Relaxed structures from a DFT study of interstitial N at the Frank partial of interstitial type in Si (Fd-3m)

They can include metastable forms and reference structures, such as a clean host or a free molecule. Learned potentials proposed many of the starting structures, and made any amorphous part.

The defect in the dipole's cell (NSi624, net moment 1 μB), relaxed in r2SCAN:
625
Lattice="20.0514 -20.3168 -0.0005 20.2121 20.3168 -0.0013 0 0 15.3992" pbc="T T T"
Si 25.354 -12.397 0.014
Si 25.368 -10.055 0.041
Si 18.643 -9.764 0.019
Si 14.112 -9.166 0.012
Si 20.891 -9.017 0.031
Si 14.131 -6.773 0.043
Si 32.257 -3.933 0.018
Si 32.523 -1.644 0.025
Si 23.329 5.907 0.042
Si 25.563 6.785 0.021
Si 18.796 9.017 0.03
Si 21.044 9.768 0.01
Si 14.318 10.056 0.05
Si 14.329 12.401 0.026
Si 16.608 12.957 -0.001
Si 27.652 -9.53 0.074
Si 27.647 -7.151 0.073
Si 20.913 -6.668 0.058
Si 29.913 -6.583 0.061
Si 23.19 -5.985 0.066
Si 16.366 -5.9 0.06
Si 29.936 -4.196 0.055
Si 23.225 -3.612 0.087
Si 16.381 -3.519 0.104
Si 25.506 -2.914 0.094
Si 11.798 -2.811 0.117
Si 18.66 -2.74 0.102
Si 25.377 -0.502 0.134
Si 27.558 0.3 0.135
Si 20.987 0.375 0.143
Si 21.038 2.747 0.093
Si 27.845 2.818 0.052
Si 23.318 3.525 0.08
Si 16.451 3.601 0.117
Si 16.494 5.977 0.082
Si 9.776 6.56 0.117
Si 18.773 6.666 0.059
Si 12.04 7.14 0.1
Si 12.035 9.522 0.078
Si 18.711 -0.368 0.161
Si 14.164 2.892 0.151
Si 9.757 4.164 0.169
Si 14.175 0.471 0.264
Si 11.913 -0.295 0.422
Si 30.734 -0.168 0.379
Si 8.297 -1.339 1.484
Si 6.009 -1.136 1.616
Si 5.951 1.125 1.672
Si 19.74 -19.148 1.785
Si 6.382 -4.766 1.849
Si 8.501 -3.634 1.846
Si 28.882 -0.802 1.787
Si 33.76 1.155 1.824
Si 31.509 1.47 1.83
Si 3.841 1.954 1.763
Si 37.804 1.979 1.781
Si 22.125 16.007 1.849
Si 22.075 18.349 1.757
Si 19.925 19.157 1.79
Si 24.115 -16.063 1.884
Si 17.554 -15.995 1.87
Si 19.75 -15.205 1.879
Si 26.44 -13.253 1.939
Si 13.093 -13.178 1.892
Si 19.75 -12.874 1.91
Si 15.274 -12.216 1.908
Si 21.985 -12.149 1.923
Si 15.277 -9.862 1.934
Si 10.807 -9.571 1.9
Si 17.505 -9.012 1.949
Si 10.853 -7.192 1.893
Si 33.334 -4.748 1.944
Si 35.626 -4.251 1.901
Si 35.852 -1.95 1.861
Si 33.748 -1.109 1.899
Si 31.208 3.751 1.873
Si 6.359 4.738 1.902
Si 33.334 4.822 1.873
Si 26.723 6.043 1.948
Si 28.841 7.214 1.892
Si 22.193 9.028 1.936
Si 28.886 9.594 1.892
Si 24.421 9.887 1.917
Si 17.701 12.152 1.923
Si 24.428 12.245 1.889
Si 19.935 12.882 1.902
Si 26.61 13.225 1.87
Si 19.932 15.213 1.871
Si 28.737 -10.442 2.007
Si 22.005 -9.815 1.953
Si 24.279 -9.192 1.967
Si 30.994 -7.492 1.995
Si 24.298 -6.832 1.987
Si 17.521 -6.652 1.981
Si 26.576 -6.224 1.998
Si 12.976 -6.03 1.972
Si 19.784 -5.88 1.989
Si 26.611 -3.828 2.01
Si 12.966 -3.594 2.032
Si 19.819 -3.517 2.021
Si 28.887 -3.218 1.977
Si 22.109 -2.788 2.024
Si 15.227 -2.736 2.037
Si 24.481 2.738 2.007
Si 17.597 2.796 2.043
Si 19.886 3.526 2.018
Si 26.741 3.603 1.992
Si 19.916 5.89 1.985
Si 13.105 6.205 2.029
Si 22.179 6.665 1.965
Si 15.385 6.824 2.004
Si 8.692 7.495 2.027
Si 15.406 9.188 1.975
Si 17.682 9.816 1.953
Si 10.951 10.444 2.002
Si 13.25 13.247 1.963
Si 22.14 -0.412 2.073
Si 24.418 0.339 2.108
Si 17.574 0.42 2.096
Si 10.789 3.155 2.129
Si 13.068 3.798 2.067
Si 15.306 -0.341 2.16
Si 10.87 0.718 2.424
Si 8.819 -0.067 3.347
Si 5.026 -1.925 3.562
Si 7.143 1.595 3.596
Si 20.754 -18.344 3.717
Si 2.87 -1.16 3.674
Si 30.887 0.312 3.73
Si 2.84 1.154 3.688
Si 36.886 1.176 3.739
Si 34.759 1.974 3.713
Si 18.953 18.349 3.739
Si 20.828 -16.001 3.8
Si 23.045 -15.264 3.812
Si 16.48 -15.212 3.805
Si 23.077 -12.951 3.846
Si 16.441 -12.892 3.831
Si 18.653 -12.09 3.841
Si 11.957 -10.216 3.83
Si 9.705 -6.538 3.808
Si 5.178 -4.215 3.765
Si 9.724 -4.149 3.793
Si 32.243 -3.842 3.846
Si 32.457 -1.524 3.782
Si 36.878 -1.139 3.757
Si 7.44 3.88 3.824
Si 30.002 4.229 3.82
Si 34.525 4.26 3.802
Si 29.995 6.601 3.822
Si 32.135 7.741 3.82
Si 25.579 9.179 3.843
Si 27.738 10.253 3.817
Si 21.047 12.11 3.828
Si 27.781 12.617 3.799
Si 23.259 12.92 3.81
Si 16.614 12.952 3.85
Si 23.222 15.242 3.777
Si 16.647 15.265 3.823
Si 18.862 16.007 3.799
Si 25.356 -12.394 3.865
Si 25.371 -10.051 3.892
Si 18.655 -9.75 3.871
Si 27.656 -9.522 3.928
Si 14.12 -9.156 3.863
Si 20.903 -9.004 3.882
Si 27.651 -7.14 3.928
Si 14.135 -6.766 3.894
Si 20.931 -6.652 3.91
Si 29.912 -6.549 3.925
Si 23.212 -5.964 3.917
Si 16.371 -5.895 3.91
Si 29.929 -4.147 3.934
Si 23.272 -3.585 3.938
Si 25.57 -2.882 3.941
Si 21.045 2.747 3.942
Si 27.998 2.836 3.886
Si 23.326 3.525 3.923
Si 23.332 5.907 3.889
Si 16.493 5.978 3.931
Si 18.772 6.667 3.907
Si 25.565 6.786 3.868
Si 12.037 7.141 3.949
Si 18.796 9.018 3.879
Si 12.034 9.524 3.927
Si 21.044 9.769 3.858
Si 14.32 10.047 3.902
Si 14.336 12.388 3.88
Si 16.385 -3.516 3.953
Si 11.797 -2.812 3.967
Si 18.665 -2.738 3.951
Si 25.73 -0.465 3.959
Si 18.721 -0.366 4.009
Si 28.305 0.297 3.96
Si 21.002 0.374 3.99
Si 14.163 2.893 4
Si 16.451 3.602 3.966
Si 9.753 4.163 4.019
Si 9.774 6.56 3.967
Si 14.172 0.471 4.112
Si 11.911 -0.296 4.271
Si 8.288 -1.339 5.334
Si 5.999 -1.137 5.469
Si 5.94 1.125 5.527
Si 33.836 1.164 5.631
Si 31.596 1.491 5.585
Si 3.827 1.953 5.622
Si 22.095 18.347 5.621
Si 19.782 -19.147 5.661
Si 24.112 -16.064 5.735
Si 17.57 -15.985 5.728
Si 19.762 -15.198 5.733
Si 13.101 -13.168 5.747
Si 10.854 -7.188 5.744
Si 6.381 -4.765 5.699
Si 35.626 -4.251 5.743
Si 8.499 -3.634 5.695
Si 35.855 -1.951 5.663
Si 33.754 -1.099 5.655
Si 37.861 1.99 5.673
Si 31.226 3.758 5.746
Si 33.346 4.834 5.739
Si 28.835 7.236 5.747
Si 28.882 9.61 5.746
Si 24.427 12.248 5.737
Si 26.609 13.226 5.719
Si 19.937 15.211 5.725
Si 22.131 16.005 5.702
Si 19.953 19.158 5.66
Si 26.439 -13.253 5.79
Si 19.76 -12.867 5.763
Si 15.282 -12.209 5.761
Si 21.993 -12.14 5.774
Si 15.281 -9.857 5.786
Si 22.014 -9.805 5.804
Si 10.808 -9.565 5.753
Si 24.289 -9.178 5.818
Si 17.509 -9.007 5.799
Si 30.994 -7.488 5.845
Si 24.314 -6.814 5.841
Si 17.526 -6.647 5.83
Si 12.977 -6.028 5.822
Si 19.789 -5.875 5.838
Si 33.327 -4.726 5.762
Si 24.507 2.738 5.834
Si 26.771 3.587 5.806
Si 6.357 4.738 5.753
Si 19.916 5.891 5.832
Si 26.733 6.037 5.784
Si 22.178 6.667 5.81
Si 22.193 9.03 5.784
Si 15.408 9.184 5.827
Si 17.683 9.815 5.803
Si 24.419 9.891 5.763
Si 17.704 12.15 5.776
Si 19.938 12.88 5.754
Si 13.247 13.262 5.794
Si 28.738 -10.442 5.857
Si 26.595 -6.196 5.856
Si 26.643 -3.787 5.87
Si 12.966 -3.592 5.881
Si 19.828 -3.511 5.867
Si 28.926 -3.152 5.908
Si 22.122 -2.784 5.864
Si 15.228 -2.736 5.885
Si 22.202 -0.409 5.884
Si 24.511 0.337 5.87
Si 17.573 0.421 5.939
Si 17.597 2.797 5.89
Si 19.886 3.527 5.861
Si 13.067 3.798 5.915
Si 13.105 6.205 5.877
Si 15.386 6.822 5.855
Si 8.692 7.495 5.877
Si 10.951 10.447 5.851
Si 15.305 -0.341 6.006
Si 10.788 3.155 5.977
Si 28.927 -0.712 6.148
Si 10.869 0.718 6.271
Si 8.82 -0.068 7.194
Si 30.898 0.077 7.264
Si 5.028 -1.926 7.423
Si 7.146 1.595 7.443
Si 2.872 -1.16 7.542
Si 20.755 -18.344 7.604
Si 5.179 -4.216 7.618
Si 9.723 -4.147 7.643
Si 32.563 -1.578 7.57
Si 36.844 -1.145 7.592
Si 2.841 1.153 7.56
Si 36.874 1.169 7.595
Si 34.745 1.964 7.571
Si 23.223 15.241 7.631
Si 18.86 16.008 7.647
Si 18.928 18.351 7.585
Si 20.829 -16.001 7.658
Si 23.046 -15.264 7.665
Si 16.483 -15.214 7.661
Si 16.441 -12.894 7.685
Si 23.077 -12.95 7.698
Si 25.357 -12.393 7.716
Si 18.652 -12.092 7.692
Si 11.955 -10.221 7.681
Si 25.372 -10.05 7.742
Si 18.653 -9.752 7.722
Si 14.118 -9.158 7.713
Si 20.901 -9.006 7.732
Si 14.134 -6.767 7.744
Si 9.704 -6.536 7.658
Si 32.255 -3.871 7.687
Si 7.441 3.88 7.673
Si 29.962 4.21 7.665
Si 34.531 4.253 7.659
Si 23.332 5.905 7.731
Si 29.98 6.591 7.669
Si 25.564 6.784 7.704
Si 32.125 7.734 7.67
Si 18.796 9.018 7.729
Si 25.579 9.179 7.686
Si 21.044 9.768 7.708
Si 14.319 10.054 7.747
Si 27.734 10.26 7.67
Si 21.048 12.109 7.681
Si 14.332 12.398 7.718
Si 27.779 12.622 7.65
Si 23.26 12.919 7.662
Si 16.612 12.956 7.698
Si 16.643 15.269 7.67
Si 27.656 -9.521 7.778
Si 27.654 -7.139 7.78
Si 20.926 -6.655 7.76
Si 29.919 -6.561 7.786
Si 23.205 -5.968 7.768
Si 16.371 -5.896 7.759
Si 29.941 -4.166 7.81
Si 23.253 -3.592 7.79
Si 16.386 -3.516 7.801
Si 25.541 -2.885 7.8
Si 11.796 -2.811 7.816
Si 18.667 -2.737 7.795
Si 18.73 -0.366 7.84
Si 21.018 0.374 7.804
Si 21.047 2.747 7.779
Si 27.909 2.837 7.763
Si 14.163 2.892 7.847
Si 23.328 3.523 7.753
Si 16.45 3.601 7.813
Si 16.494 5.977 7.78
Si 9.774 6.56 7.817
Si 18.772 6.667 7.756
Si 12.039 7.142 7.798
Si 12.034 9.525 7.775
Si 25.546 -0.461 7.871
Si 9.755 4.163 7.869
Si 27.81 0.31 7.962
Si 14.171 0.471 7.958
Si 11.911 -0.295 8.118
Si 8.298 -1.338 9.185
Si 31.399 1.368 9.213
Si 6.01 -1.137 9.322
Si 5.954 1.124 9.38
Si 33.68 1.154 9.42
Si 19.734 -19.149 9.532
Si 8.501 -3.634 9.546
Si 35.842 -1.945 9.52
Si 33.738 -1.106 9.509
Si 3.846 1.954 9.478
Si 22.067 18.348 9.476
Si 19.914 19.155 9.519
Si 24.116 -16.062 9.586
Si 17.558 -15.997 9.586
Si 19.753 -15.205 9.587
Si 26.441 -13.253 9.639
Si 13.082 -13.202 9.593
Si 19.752 -12.874 9.616
Si 15.264 -12.228 9.61
Si 21.986 -12.146 9.626
Si 15.273 -9.871 9.636
Si 10.805 -9.567 9.602
Si 17.501 -9.017 9.649
Si 10.852 -7.19 9.594
Si 6.382 -4.766 9.552
Si 33.332 -4.74 9.61
Si 35.624 -4.248 9.593
Si 37.797 1.975 9.555
Si 31.188 3.667 9.556
Si 6.361 4.739 9.602
Si 33.31 4.789 9.582
Si 26.711 6.059 9.637
Si 28.828 7.232 9.596
Si 22.193 9.027 9.633
Si 28.879 9.607 9.596
Si 24.421 9.886 9.612
Si 17.701 12.153 9.626
Si 24.428 12.244 9.587
Si 19.935 12.882 9.605
Si 26.61 13.226 9.573
Si 13.25 13.253 9.644
Si 19.932 15.214 9.576
Si 22.125 16.006 9.553
Si 28.738 -10.442 9.707
Si 22.008 -9.811 9.655
Si 24.283 -9.186 9.668
Si 30.998 -7.497 9.701
Si 24.304 -6.823 9.691
Si 17.518 -6.656 9.68
Si 26.583 -6.208 9.706
Si 12.975 -6.029 9.671
Si 19.781 -5.882 9.687
Si 26.618 -3.802 9.72
Si 12.966 -3.593 9.73
Si 19.813 -3.519 9.717
Si 22.101 -2.789 9.716
Si 15.227 -2.736 9.732
Si 22.116 -0.412 9.748
Si 17.597 2.796 9.736
Si 24.46 2.75 9.692
Si 19.886 3.526 9.704
Si 26.713 3.626 9.664
Si 19.916 5.89 9.68
Si 13.107 6.204 9.726
Si 22.178 6.664 9.656
Si 15.387 6.824 9.703
Si 8.693 7.496 9.727
Si 15.407 9.188 9.674
Si 17.682 9.817 9.653
Si 10.953 10.441 9.703
Si 28.894 -3.163 9.754
Si 15.306 -0.341 9.849
Si 17.574 0.42 9.776
Si 24.375 0.352 9.758
Si 10.79 3.155 9.827
Si 13.07 3.797 9.764
Si 28.797 -0.717 9.966
Si 10.877 0.718 10.121
Si 8.83 -0.069 11.046
Si 30.802 0.051 11.002
Si 5.027 -1.927 11.268
Si 7.159 1.595 11.295
Si 20.76 -18.346 11.443
Si 32.482 -1.591 11.393
Si 2.871 -1.161 11.385
Si 2.845 1.151 11.403
Si 34.532 1.908 11.435
Si 20.831 -16.003 11.506
Si 23.047 -15.264 11.514
Si 16.448 -15.241 11.51
Si 23.077 -12.951 11.547
Si 16.419 -12.916 11.533
Si 18.634 -12.106 11.542
Si 11.951 -10.23 11.528
Si 9.704 -6.538 11.509
Si 5.178 -4.216 11.468
Si 9.726 -4.148 11.493
Si 32.242 -3.889 11.526
Si 36.787 -1.147 11.471
Si 36.72 1.167 11.452
Si 7.444 3.881 11.523
Si 29.951 4.169 11.492
Si 34.486 4.213 11.51
Si 29.982 6.562 11.503
Si 32.116 7.722 11.514
Si 25.575 9.183 11.542
Si 27.735 10.255 11.522
Si 21.047 12.108 11.53
Si 27.781 12.618 11.502
Si 23.26 12.917 11.511
Si 16.61 12.958 11.55
Si 23.222 15.239 11.48
Si 16.638 15.273 11.522
Si 18.851 16.011 11.499
Si 18.886 18.357 11.451
Si 25.356 -12.395 11.565
Si 25.37 -10.052 11.591
Si 18.643 -9.764 11.571
Si 27.654 -9.525 11.628
Si 14.112 -9.165 11.562
Si 20.892 -9.015 11.582
Si 27.649 -7.143 11.629
Si 14.13 -6.772 11.593
Si 20.916 -6.664 11.61
Si 29.911 -6.564 11.632
Si 23.195 -5.976 11.618
Si 16.364 -5.901 11.608
Si 23.235 -3.601 11.641
Si 25.519 -2.893 11.649
Si 18.655 -2.741 11.646
Si 21.027 2.748 11.635
Si 27.863 2.847 11.59
Si 23.303 3.531 11.615
Si 23.322 5.912 11.587
Si 16.495 5.978 11.63
Si 18.774 6.665 11.606
Si 25.555 6.792 11.564
Si 12.041 7.136 11.647
Si 18.796 9.017 11.579
Si 12.037 9.516 11.624
Si 21.045 9.766 11.558
Si 14.32 10.052 11.598
Si 14.333 12.395 11.572
Si 29.926 -4.168 11.655
Si 16.378 -3.521 11.651
Si 11.799 -2.811 11.666
Si 25.459 -0.471 11.708
Si 18.694 -0.369 11.696
Si 27.687 0.336 11.741
Si 20.959 0.376 11.665
Si 14.166 2.893 11.698
Si 16.454 3.601 11.663
Si 9.757 4.163 11.718
Si 9.776 6.559 11.666
Si 14.18 0.471 11.809
Si 11.917 -0.295 11.968
Si 8.299 -1.339 13.033
Si 31.146 1.237 13.061
Si 6.011 -1.137 13.167
Si 5.958 1.124 13.226
Si 33.472 1.113 13.34
Si 3.85 1.954 13.319
Si 22.071 18.347 13.318
Si 19.721 -19.15 13.352
Si 24.117 -16.063 13.435
Si 17.555 -16.001 13.425
Si 19.75 -15.207 13.431
Si 13.058 -13.228 13.44
Si 10.853 -7.193 13.443
Si 6.383 -4.766 13.4
Si 35.613 -4.247 13.445
Si 8.502 -3.635 13.396
Si 35.732 -1.934 13.387
Si 33.583 -1.138 13.399
Si 37.778 1.971 13.357
Si 31.131 3.582 13.403
Si 33.261 4.753 13.425
Si 28.837 7.21 13.44
Si 28.885 9.591 13.444
Si 24.428 12.245 13.439
Si 26.609 13.226 13.422
Si 19.93 15.214 13.424
Si 22.124 16.005 13.401
Si 19.921 19.156 13.357
Si 26.44 -13.255 13.488
Si 19.75 -12.875 13.461
Si 15.245 -12.245 13.457
Si 21.986 -12.146 13.473
Si 15.263 -9.884 13.484
Si 22.009 -9.81 13.503
Si 10.805 -9.572 13.45
Si 24.285 -9.182 13.517
Si 17.492 -9.026 13.498
Si 30.996 -7.514 13.539
Si 24.309 -6.816 13.538
Si 17.51 -6.663 13.529
Si 12.975 -6.031 13.521
Si 19.772 -5.89 13.537
Si 33.325 -4.741 13.462
Si 24.447 2.745 13.544
Si 26.705 3.616 13.52
Si 6.361 4.737 13.452
Si 19.915 5.89 13.534
Si 26.711 6.051 13.489
Si 22.177 6.665 13.514
Si 22.192 9.028 13.486
Si 15.407 9.188 13.526
Si 17.683 9.816 13.503
Si 24.42 9.887 13.467
Si 10.953 10.429 13.547
Si 17.701 12.152 13.475
Si 19.935 12.882 13.453
Si 13.243 13.251 13.495
Si 28.736 -10.448 13.555
Si 26.591 -6.192 13.553
Si 26.638 -3.777 13.566
Si 12.966 -3.594 13.581
Si 19.802 -3.526 13.567
Si 28.921 -3.088 13.575
Si 22.085 -2.796 13.566
Si 15.227 -2.737 13.586
Si 22.072 -0.418 13.592
Si 24.313 0.347 13.598
Si 17.571 0.42 13.642
Si 17.595 2.796 13.592
Si 19.884 3.526 13.565
Si 13.071 3.797 13.615
Si 13.107 6.205 13.578
Si 15.387 6.824 13.554
Si 8.692 7.492 13.576
Si 28.726 -0.578 13.689
Si 15.305 -0.341 13.708
Si 10.791 3.155 13.677
Si 10.877 0.718 13.971
N 30.211 0.244 14.151
Si 8.829 -0.07 14.895
Si 5.031 -1.926 15.113
Si 7.157 1.595 15.144
Si 2.876 -1.16 15.225
Si 2.841 1.153 15.238
Si 34.575 1.925 15.226
Si 20.755 -18.345 15.267
Si 20.828 -16.003 15.35
Si 16.454 -15.235 15.348
Si 5.178 -4.216 15.316
Si 9.725 -4.149 15.343
Si 36.786 -1.147 15.294
Si 36.748 1.168 15.266
Si 34.494 4.225 15.334
Si 27.782 12.615 15.349
Si 23.222 15.24 15.328
Si 18.85 16.012 15.346
Si 18.885 18.356 15.279
Si 23.044 -15.265 15.361
Si 23.075 -12.952 15.395
Si 16.422 -12.912 15.376
Si 18.636 -12.105 15.388
Si 11.95 -10.234 15.377
Si 9.704 -6.539 15.358
Si 7.444 3.881 15.373
Si 29.944 4.137 15.353
Si 29.978 6.541 15.359
Si 32.113 7.716 15.367
Si 25.578 9.178 15.393
Si 27.738 10.251 15.368
Si 21.047 12.109 15.379
Si 23.259 12.919 15.361
Si 16.636 15.272 15.37
